Relaxed structures from a DFT study of a regular Al-O bond near the interface of amorphous Al2O3 on amorphous InGaZnO4

They can include metastable forms and reference structures, such as a clean host or a free molecule. Learned potentials proposed many of the starting structures, and made any amorphous part.

A reaction's end (Al52Ga20H2In20O158Zn20), relaxed in HSE06:
272
Lattice="11 0 0 0 11 0 0 0 25.6374" pbc="T T T"
O 7.579 9.468 0.212
O 0.259 9.91 0.226
Ga 8.295 3.747 0.295
In 2.577 3.947 0.484
O 5.692 7.192 0.621
Zn 6.905 0.221 0.674
Zn 3.547 0.542 0.669
O 8.983 5.325 1.041
In 9.404 9.083 1.049
Ga 5.677 5.308 1.056
In 10.954 6.136 1.136
In 3.574 7.523 1.054
O 1.39 7.712 1.103
O 5.838 3.223 1.168
O 3.827 5.399 1.27
O 3.045 2.206 1.627
O 9.059 2.687 1.617
Zn 10.967 2.884 1.618
O 3.322 9.807 1.575
O 0.361 0.955 1.726
Zn 1.447 9.644 1.827
O 0.906 4.47 2.164
O 5.767 0.285 2.306
O 9.634 7.528 2.498
O 8.773 10.559 2.496
Ga 5.784 2.099 2.559
O 6.37 5.574 2.84
Zn 8.424 5.797 2.882
Ga 10.339 0.295 3.091
O 4.281 7.706 3.059
Ga 2.823 2.013 3.425
Zn 8.817 2.851 3.524
O 0.373 9.718 3.473
In 4.242 9.885 3.462
O 1.039 6.713 3.675
O 7.132 2.032 3.818
O 4.577 2.656 3.867
Ga 1.325 4.872 3.946
Ga 10.716 7.965 3.936
Zn 4.981 4.67 3.961
O 2.856 0.339 4.121
O 9.275 4.564 4.223
Zn 2.861 7.111 4.235
In 7.367 10.908 4.177
O 1.617 3.005 4.344
In 6.002 7.34 4.269
O 6.001 9.397 4.397
O 10.076 1.459 4.488
O 3.188 5.177 4.528
O 7.877 6.948 5.002
Zn 1.55 10.167 5.034
O 2.925 8.827 5.098
Ga 5.688 2.39 5.497
O 6.143 4.197 5.498
Zn 0.081 2.956 5.64
O 8.737 10.103 5.557
O 10.602 8.122 5.722
O 0.826 4.911 5.859
In 8.227 5.05 5.908
O 6.573 0.882 5.984
O 5.024 6.84 6.088
In 2.763 4.018 6.318
O 4.091 2.296 6.535
In 9.709 0.578 6.56
In 8.639 8.256 6.594
Zn 0.256 6.547 6.701
O 0.778 10.743 6.735
In 3.831 8.298 6.893
O 9.683 2.632 7.024
Zn 2.698 0.907 7.069
O 1.458 2.526 7.138
Zn 5.584 5.394 7.348
O 4.122 10.385 7.288
O 9.373 6.338 7.352
O 1.681 7.696 7.599
O 7.405 4.512 7.716
O 7.044 8.875 7.821
In 6.335 10.882 7.775
Ga 0.777 9.305 7.926
O 3.952 4.466 7.96
O 8.404 0.533 8.283
Ga 4.334 2.679 8.505
In 7.99 2.669 8.512
O 6.007 1.863 8.635
O 10.093 9.069 8.658
In 0.27 3.034 8.76
Zn 8.499 5.563 8.982
O 4.11 8.275 8.97
O 3.247 1.169 9.062
O 5.886 6.127 9.247
Ga 3.812 10.191 9.165
O 1.92 9.781 9.355
O 9.496 3.846 9.55
Zn 2.245 7.555 9.56
In 6.234 8.148 9.602
O 10.908 1.182 9.654
O 5.58 10.283 9.846
O 1.648 3.919 10.028
Zn 1.622 0.532 10.133
In 9.325 10.967 10.107
O 8.327 7.06 10.235
Ga 9.987 7.917 10.161
O 4.446 3.43 10.347
H 7.072 3.578 10.261
Ga 4.723 5.284 10.371
O 0.491 6.928 10.414
Zn 6.219 2.175 10.705
O 3.233 6.408 10.786
O 8.121 1.387 11.007
Ga 2.812 3.028 11.207
O 9.789 9.364 11.348
In 9.327 2.995 11.527
In 1.235 5.359 11.642
O 2.185 1.4 11.724
O 3.413 9.342 11.822
O 5.921 8.466 11.942
Zn 5.136 10.394 11.922
O 5.48 5.906 12.03
Zn 7.57 6.283 11.973
Ga 4.241 7.529 11.98
O 5.263 1.303 12.159
O 0.047 3.656 12.278
O 8.261 4.551 12.456
O 2.876 4.255 12.552
H 7.916 1.466 12.828
O 10.17 1.092 12.91
Ga 0.988 1.25 13.098
Ga 9.829 8.916 13.144
O 8.305 7.764 13.238
Ga 2.364 9.13 13.346
Zn 4.42 4.894 13.44
O 3.309 7.353 13.525
O 0.595 8.277 13.453
O 7.72 1.882 13.701
Ga 5.804 1.963 13.729
O 0.538 5.596 13.67
Ga 6.689 8.493 13.745
O 5.978 3.766 13.995
O 1.611 10.746 13.957
Al 0.07 3.951 14.075
Al 7.791 4.088 14.058
O 6.305 10.233 14.062
O 1.057 2.518 14.381
Al 0.676 6.973 14.664
O 9.539 9.893 14.655
O 9.409 3.636 14.845
In 9.434 1.004 14.88
O 7.511 5.571 15.055
O 3.161 9.211 15.145
O 5.788 7.61 15.236
O 4.183 5.68 15.341
Al 3.69 7.495 15.331
O 5.323 1.44 15.437
O 2.019 6.748 15.737
O 10.246 7.216 15.653
Al 2.011 10.424 15.694
Al 6.236 10.917 15.67
Al 5.873 5.712 15.85
O 3.107 3.405 15.873
Al 1.448 2.518 16.124
O 0.662 4.25 16.102
Al 2.478 5.043 16.1
Al 8.668 6.496 16.088
Al 9.891 8.945 16.118
O 7.864 0.331 16.242
O 2.288 0.995 16.351
O 8.241 8.24 16.415
O 0.522 9.656 16.405
O 10.586 1.85 16.535
Al 4.619 2.765 16.475
Al 9.848 3.546 16.695
O 5.785 4.102 16.778
O 5.576 9.748 16.805
Al 6.556 8.221 16.94
O 8.959 5.118 17.19
O 8.103 2.792 17.274
O 3.997 7.645 17.306
O 6.701 6.386 17.371
Al 7.316 4.31 17.632
O 2.77 10.151 17.721
Al 7.915 1.14 17.808
Al 4.232 9.296 17.85
O 2.536 5.21 17.869
O 4.315 1.947 17.981
O 1.571 2.584 18.088
Al 1.03 9.575 18.114
Al 2.659 1.047 18.181
Al 2.766 6.87 18.35
O 10.342 3.505 18.52
Al 10.91 1.78 18.644
O 1.402 7.933 18.58
O 10.22 9.085 18.564
O 6.499 0.524 18.668
Al 1.17 4.302 18.655
O 6.75 8.484 18.727
O 0.901 0.204 18.843
O 9.347 0.798 18.77
O 0.135 5.739 18.903
Al 9.479 5.039 19.226
Al 7.226 6.776 19.156
O 7.487 4.737 19.338
O 8.964 6.824 19.323
Al 10.717 7.427 19.282
Al 5.135 1.495 19.505
O 4.571 9.336 19.64
Al 9.499 10.286 19.662
Al 6.395 9.955 19.808
O 3.36 0.866 19.914
O 3.49 6.728 19.959
O 1.891 4.248 20.359
O 5.973 6.379 20.357
O 0.467 1.913 20.454
O 6.005 2.796 20.466
O 8.012 10.155 20.51
Al 0.983 0.2 20.73
Al 4.871 7.756 20.748
Al 6.168 4.616 20.797
O 2.061 9.748 20.846
O 5.592 0.342 20.901
O 9.781 4.705 20.954
O 0.114 7.468 21.01
Al 3.758 10.434 20.962
Al 2.967 5.473 21.071
O 10.455 10.369 21.09
Al 1.31 3 21.482
O 6.22 8.776 21.461
O 4.39 4.561 21.642
Al 6.614 1.658 21.824
Al 0.071 5.776 21.82
Al 1.664 8.171 21.775
O 3.63 8.274 21.994
Al 7.605 9.617 22.141
O 8.271 2.342 22.247
O 1.843 6.29 22.157
O 7.196 4.851 22.308
Al 8.879 4.195 22.397
O 1.006 0.465 22.537
O 2.696 2.45 22.505
O 0.455 3.983 22.638
O 3.868 10.931 22.76
Al 4.152 3.354 22.915
Al 10.613 10.24 22.876
O 7.012 0.106 23.012
O 9.069 9.072 22.99
O 5.613 2.379 23.128
O 9.797 5.936 23.092
Al 2.471 0.85 23.311
O 0.769 8.857 23.271
O 5.041 6.467 23.568
Al 4.156 7.932 23.623
Al 6.58 5.763 23.706
Al 5.361 10.848 23.723
Al 9.288 7.458 23.76
Al 8.697 1.716 23.864
O 9.993 0.528 24.174
O 9.314 3.538 24.192
O 7.588 7.163 24.182
O 5.375 9.141 24.233
Al 0.098 3.927 24.326
O 4.064 3.473 24.677
O 2.836 8.059 24.75
O 2.136 0.532 24.965
Al 5.715 2.643 25.022
Al 1.045 8.399 25.006
O 6.683 4.613 25.094
O 5.194 0.812 25.215
O 7.502 1.96 25.173
O 1.004 5.127 25.209
O 10.271 7.665 25.221
Al 6.561 8.221 25.179
O 0.563 2.565 25.332
Al 0.429 0.74 25.495
